Relaxed structures: LaZnAl2Si

One point defect at a time was put into LaZnAl2Si: La-on-Al antisite; Si-on-Zn antisite; La vacancy. The perfect cell has 25 atoms. Its lattice was held, and the atoms relaxed.

LaZnAl2Si (I4mm), relaxed in PBEsol:
{"group": "I4mm", "cell": {"a": 4.205, "c": 10.716}, "sites": [["Al", "4b", 0, 0.5, 0.2453], ["La", "2a", 0, 0, 0.9976], ["Si", "2a", 0, 0, 0.6025], ["Zn", "2a", 0, 0, 0.3769]]}

A neutral La-on-Al antisite in LaZnAl2Si (I4mm), 25-atom cell, relaxed in r2SCAN:
25
Lattice="6.3841 2.128 -5.3535 6.3841 2.128 5.3535 2.128 -6.3841 5.3535" pbc="T T T"
Al 6.432 0.066 -2.758
Al 8.468 2.052 -2.771
Zn 6.385 -1.855 -1.221
La 4.214 0.032 -0.012
La 8.512 0 -0.011
Si 10.502 -2.132 1.033
Si 6.522 2.132 1.033
Si 6.361 -2.124 1.157
Si 10.663 2.124 1.157
Al 6.384 -4.256 2.636
Al 4.208 -2.194 2.596
Al 8.502 -2.094 2.62
Al 6.419 -0.072 2.65
Al 10.605 0.072 2.65
Al 8.522 2.094 2.62
Zn 4.244 -4.3 3.983
Zn 8.524 -4.212 3.983
Zn 8.512 0 4.024
Zn 4.255 -0.273 4.132
La 6.426 -2.16 5.342
La 10.696 -2.122 5.302
La 14.84 -2.134 5.302
Si 8.512 0 6.413
Al 8.556 -2.052 7.936
La 6.384 -4.256 8.065

A neutral La-on-Al antisite in LaZnAl2Si (I4mm), 25-atom cell, relaxed in PBEsol:
25
Lattice="6.3079 2.1026 -5.3578 6.3079 2.1026 5.3578 2.1026 -6.3079 5.3578" pbc="T T T"
Al 6.35 0.065 -2.777
Al 8.37 2.036 -2.774
Zn 6.306 -1.819 -1.215
La 4.161 0.037 -0.004
La 8.41 0 -0.007
Si 10.389 -2.102 1.034
Si 6.432 2.102 1.034
Si 6.291 -2.102 1.134
Si 10.53 2.102 1.134
Al 6.308 -4.205 2.637
Al 4.163 -2.168 2.581
Al 8.403 -2.077 2.627
Al 6.339 -0.066 2.646
Al 10.482 0.066 2.646
Al 8.418 2.077 2.627
Zn 4.195 -4.236 4.008
Zn 8.421 -4.175 4.008
Zn 8.41 0 4.035
Zn 4.207 -0.284 4.143
La 10.567 -2.102 5.303
La 6.353 -2.14 5.354
Si 8.41 0 6.399
Al 8.451 -2.036 7.942
La 6.308 -4.205 8.098
La 8.357 -4.206 10.661

A neutral Si-on-Zn antisite in LaZnAl2Si (I4mm), 25-atom cell, relaxed in r2SCAN:
{"group": "I4", "cell": {"a": 9.517, "c": 10.707}, "sites": [["Al", "4b", 0, 0.5, 0.0539], ["Al", "8c", 0.0998, 0.201, 0.0528], ["Al", "8c", 0.1018, 0.2026, 0.5573], ["La", "2a", 0, 0, 0.8035], ["La", "8c", 0.0977, 0.704, 0.3046], ["Si", "2a", 0, 0, 0.1911], ["Si", "2a", 0, 0, 0.4291], ["Si", "8c", 0.0997, 0.7002, 0.6942], ["Zn", "8c", 0.101, 0.6994, 0.9238]]}

A neutral Si-on-Zn antisite in LaZnAl2Si (I4mm), 25-atom cell, relaxed in PBEsol:
{"group": "I4", "cell": {"a": 9.403, "c": 10.716}, "sites": [["Al", "4b", 0, 0.5, 0.054], ["Al", "8c", 0.1, 0.2017, 0.0529], ["Al", "8c", 0.1013, 0.2018, 0.5568], ["La", "2a", 0, 0, 0.8032], ["La", "8c", 0.0978, 0.7038, 0.3043], ["Si", "2a", 0, 0, 0.1928], ["Si", "2a", 0, 0, 0.4238], ["Si", "8c", 0.0994, 0.7005, 0.6967], ["Zn", "8c", 0.1011, 0.6995, 0.9228]]}

A neutral La vacancy in LaZnAl2Si (I4mm), 25-atom cell, relaxed in r2SCAN:
{"group": "I4", "cell": {"a": 9.517, "c": 10.707}, "sites": [["Al", "4b", 0, 0.5, 0.2537], ["Al", "8c", 0.0982, 0.2005, 0.2541], ["Al", "8c", 0.0985, 0.198, 0.7577], ["La", "8c", 0.0985, 0.6983, 0.5019], ["Si", "2a", 0, 0, 0.398], ["Si", "8c", 0.1003, 0.7017, 0.8958], ["Zn", "2a", 0, 0, 0.623], ["Zn", "8c", 0.1024, 0.7018, 0.1234]]}

A neutral La vacancy in LaZnAl2Si (I4mm), 25-atom cell, relaxed in PBEsol:
{"group": "I4", "cell": {"a": 9.403, "c": 10.716}, "sites": [["Al", "4b", 0, 0.5, 0.2534], ["Al", "8c", 0.099, 0.2014, 0.2552], ["Al", "8c", 0.0992, 0.1988, 0.7567], ["La", "8c", 0.0984, 0.6985, 0.5018], ["Si", "2a", 0, 0, 0.3994], ["Si", "8c", 0.0997, 0.7019, 0.8974], ["Zn", "2a", 0, 0, 0.6221], ["Zn", "8c", 0.1016, 0.7026, 0.1217]]}
